Relaxed surfaces of Ga2Cu2Li4S3Se5Cs4 (P1)

Miller indices refer to the conventional cell with roughly a = 5.9 Å, b = 11.8 Å, c = 9.8 Å, alpha = 127.3°, beta = 107.6°, gamma = 90.0°. A slab's termination, or an adsorbate's site, needn't be the most stable one. Unless it was free, the lattice is the bulk crystal's, which may come from another functional.

A (001) slab (8 Cs, 4 Cu, 4 Ga, 8 Li, 6 S and 10 Se atoms), relaxed in r2SCAN with the first 12 atoms held:
40
Lattice="5.9119 0 0 0.0093 11.8268 0 0 0 30.7873" pbc="T T F"
S 4.538 1.388 13.098
S 4.348 7.293 13.068
Se 1.573 4.538 13.2
Se 1.402 10.453 13.188
Cs 1.565 1.516 15.404
Cs 4.523 4.448 15.383
Cs 1.402 7.432 15.359
Cs 4.363 10.421 15.405
Se 1.562 4.524 17.609
Se 4.365 7.345 17.623
Se 1.406 10.472 17.618
S 4.527 1.403 17.73
Cs 1.357 4.493 8.629
Cs 1.606 10.204 8.645
Se 1.416 1.385 10.418
Se 4.343 4.539 10.408
Se 4.532 10.397 10.412
S 1.559 7.283 10.572
Ga 5.87 0.037 11.798
Li 3.012 2.81 11.812
Li 5.884 3.037 11.831
Ga 2.979 5.97 11.805
Cu 5.895 5.992 11.825
Li 5.892 8.694 11.802
Li 2.982 8.909 11.829
Cu 3.031 0.041 11.861
Ga 0.017 0.066 19.002
Cu 2.944 0.123 18.971
Li 2.938 2.853 18.973
Li 0.019 3.068 19.006
Cu 0.083 5.986 19.032
Ga 2.916 5.955 19.008
Li 0.067 8.801 19.016
Li 2.93 9.03 19.045
S 1.378 1.421 20.259
S 1.596 7.336 20.288
Se 4.362 4.574 20.378
Se 4.529 10.494 20.399
Cs 4.274 1.581 22.145
Cs 4.599 7.486 22.147

A (001) slab (8 Cs, 4 Cu, 4 Ga, 8 Li, 6 S and 10 Se atoms), relaxed in r2SCAN with the first 16 atoms held:
40
Lattice="5.9119 0 0 0.0093 11.8268 0 0 0 28.6082" pbc="T T F"
Ga 5.882 0.027 11.835
Cu 0.008 6.006 11.824
Ga 2.962 5.963 11.828
Li 5.917 8.717 11.826
Li 2.96 8.935 11.828
Cu 3.012 0.045 11.883
Li 2.995 2.836 11.862
Li 5.902 3.066 11.857
S 4.538 1.388 13.122
S 4.348 7.293 13.093
Se 1.573 4.538 13.225
Se 1.402 10.453 13.213
Cs 1.565 1.516 15.429
Cs 4.523 4.448 15.408
Cs 1.402 7.432 15.383
Cs 4.363 10.421 15.429
Cs 4.364 1.499 8.337
Cs 1.411 4.498 8.432
Cs 1.557 10.28 8.432
Cs 4.508 7.415 8.452
Se 1.401 1.413 10.378
Se 4.359 4.52 10.378
Se 4.516 10.409 10.365
S 1.575 7.3 10.49
S 4.505 1.422 17.446
Se 1.555 4.527 17.372
Se 4.379 7.372 17.404
Se 1.407 10.452 17.401
Ga 5.869 0.086 18.81
Li 0.019 3.033 18.839
Ga 2.948 5.949 18.844
Cu 2.949 0.069 18.874
Li 3.001 2.86 18.852
Cu 0.021 5.971 18.943
Li 2.916 8.977 18.932
Li 5.911 8.821 18.95
S 1.42 1.398 19.875
S 1.543 7.292 19.947
Se 4.39 4.583 20.109
Se 4.482 10.551 20.132

A (-111) slab (12 Cs, 6 Cu, 6 Ga, 12 Li, 9 S and 15 Se atoms), relaxed in r2SCAN with the first 22 atoms held:
60
Lattice="9.7548 0 0 -4.4044 12.0958 0 0 0 29.1858" pbc="T T F"
Ga 4.454 2.378 12.453
Ga -2.635 8.392 12.471
Se 3.881 4.709 12.809
Cs 0.417 3.476 12.976
Se 6.747 2.036 13.169
Li 6.35 4.593 13.609
Li -0.71 10.582 13.604
Se 3.036 0.951 13.804
Cs 4.892 11.586 14.005
S 1.56 10.239 14.493
Cu 5.399 0.452 14.611
Cu -1.769 6.518 14.591
Se -2.367 8.986 14.807
Cs 4.073 7.563 15.202
Se 0.625 6.129 15.42
Li 0.026 8.608 15.62
Li 7.114 2.596 15.66
S 6.752 5.038 16.002
Cs 3.182 3.643 16.288
S -0.297 2.485 16.505
Ga -0.846 4.707 16.733
Ga 1.839 10.788 16.715
Se 2.215 8.367 8.537
Cs -1.214 7.303 8.646
Ga 2.78 6.16 8.762
Se 5.089 5.721 8.857
Se 1.235 4.525 9.332
Li 1.942 2.102 9.419
Li 4.547 8.253 9.418
Cs 7.468 3.123 9.725
S 4.193 1.892 10.243
Cu 3.612 4.198 10.349
Se 0.22 0.596 10.391
Cs 2.212 11.259 10.832
Cu -3.719 10.481 10.861
Se -1.231 9.83 11.139
Li 2.575 0.254 11.323
Li 5.381 6.237 11.392
S 4.942 8.692 11.733
Cs 1.325 7.361 12.122
S -2.074 6.165 12.226
Se 5.66 1.03 17.096
Cs -2.141 11.881 17.124
Se 4.134 10.467 17.467
Li 8.096 0.943 17.859
Li 1.122 6.819 17.856
Se 0.497 9.338 18.084
Cs 6.713 7.934 18.422
Cu 2.927 8.578 18.379
S 3.389 6.463 18.683
Cu 0 2.867 18.836
Se -0.596 5.283 19.074
Cs 5.883 3.963 19.441
Li 1.838 5.049 19.756
Se 2.433 2.598 19.917
Li 4.496 11.058 19.874
S 8.437 1.383 20.254
Ga 0.867 0.973 20.431
S -3.004 10.972 20.58
Cs 0.399 11.863 20.589

A (110) slab (12 Cs, 6 Cu, 6 Ga, 12 Li, 9 S and 15 Se atoms), relaxed in r2SCAN with the first 22 atoms held:
60
Lattice="9.7574 0 0 -4.408 12.0871 0 0 0 29.1999" pbc="T T F"
Ga 3.504 1.295 12.454
Ga 6.151 7.344 12.481
S -0.368 11.157 12.737
Cs 7.483 0.19 12.963
Se 1.217 1.656 13.17
Li 4.357 5.23 13.55
Li -2.728 11.226 13.577
Se 4.934 2.727 13.792
Cs -1.399 4.169 13.988
Se 1.967 5.602 14.388
Cu 5.224 9.157 14.628
Cu 2.606 3.16 14.684
S 5.859 6.849 14.708
Cs -0.526 8.226 15.18
S 3.04 9.628 15.475
Li 3.59 7.226 15.604
Li 0.911 1.172 15.664
Se -3.089 10.718 16.058
Cs 4.771 0.057 16.268
Se 8.187 1.271 16.423
Ga 1.711 4.976 16.719
Ga 4.357 11.025 16.745
S 1.363 7.537 8.698
Cs 4.758 8.325 8.715
Ga 0.816 9.635 8.795
Se -1.487 10.078 8.822
Li -0.914 7.573 9.326
Se 2.365 11.264 9.362
Li 6.178 1.65 9.464
Cs 0.407 0.603 9.717
Se 3.745 1.866 10.118
Cu 0.017 11.553 10.417
S 7.691 3.107 10.511
Cs 1.297 4.554 10.776
Cu 7.147 5.204 10.844
S 4.891 5.919 11.226
Li 5.409 3.455 11.339
Li -1.746 9.62 11.365
Se -1.298 7.064 11.741
Cs 2.198 8.469 12.148
Se 5.566 9.682 12.13
S 2.253 2.745 17.017
Cs 5.64 3.944 17.09
Se -0.594 5.294 17.479
Li 2.508 8.983 17.84
Li -0.063 2.768 17.867
Se 3.095 6.421 18.067
Cu 0.718 7.124 18.368
Cs 6.537 7.851 18.41
Se 0.138 9.323 18.781
Cu 7.855 0.76 18.852
S 4.098 10.56 18.961
Cs -2.365 11.803 19.484
S 5.647 1.113 19.805
Li 1.832 10.846 19.773
Li -0.926 4.781 19.915
Se -0.382 2.266 20.402
Ga 7.054 2.68 20.44
Cs 3.094 3.796 20.502
Se 6.474 4.877 20.718

A (10-2) slab (12 Cs, 6 Cu, 6 Ga, 12 Li, 9 S and 15 Se atoms), relaxed in r2SCAN with the first 20 atoms held:
60
Lattice="11.8268 0 0 -5.8838 11.4188 0 0 0 25.996" pbc="T T F"
S 1.363 6.462 11.914
Ga 0.032 4.589 12.023
Li 3.003 4.587 12.021
Li 8.731 4.639 12.02
Cu 5.941 4.667 12.016
S 7.284 6.632 12.013
Cs 1.504 10.208 12.003
Se 7.303 2.518 12.111
S 1.362 2.714 12.133
Cs -4.412 10.367 12.074
Se 4.525 8.839 13.687
Cs 10.379 1.117 13.831
Se -1.39 8.984 13.789
Li -2.863 6.894 13.855
Cu 0.077 6.885 13.891
Li 2.788 6.882 13.885
Ga 5.925 6.865 13.861
Cs 4.406 1.231 13.952
Se -1.394 4.806 13.974
Se 4.485 4.924 14.082
Li 3.082 0.061 8.223
S 1.364 1.933 8.158
Cs 1.472 5.582 8.215
S 7.21 1.932 8.328
Cs 7.433 5.458 8.339
Li 2.709 11.302 8.27
Se 1.398 9.244 8.383
S -4.384 9.612 8.482
Ga 0.402 0.041 8.736
Cu 0.297 11.235 8.828
Se 4.516 4.307 9.945
Li 8.925 2.332 10.024
Se -1.38 4.415 10.035
Se 10.381 0.239 10.142
Ga 5.895 2.292 10.133
Li 2.805 2.37 10.116
Cs 4.42 7.991 10.099
Cu 0.1 2.353 10.164
Cs -1.42 8.123 10.224
Se 4.398 0.377 10.363
S 1.461 11.005 15.617
Cs 7.351 3.32 15.694
Cs 1.529 3.44 15.765
S 1.375 7.245 15.845
Li 3.014 9.09 15.816
Ga 0.057 9.154 15.772
Cu 5.9 9.188 15.769
Se 7.291 7.079 15.858
Li -3.047 9.175 15.877
S -4.507 11.179 15.859
Cu 5.719 0.31 17.019
Ga 5.567 11.407 17.208
Se 10.328 1.964 17.492
Se 4.513 2.215 17.514
Cs -1.422 5.95 17.523
Li 3.183 0.182 17.58
Li 2.741 11.4 17.648
Cs 4.409 5.854 17.691
Se -1.283 9.474 17.719
Se 4.518 9.462 17.916
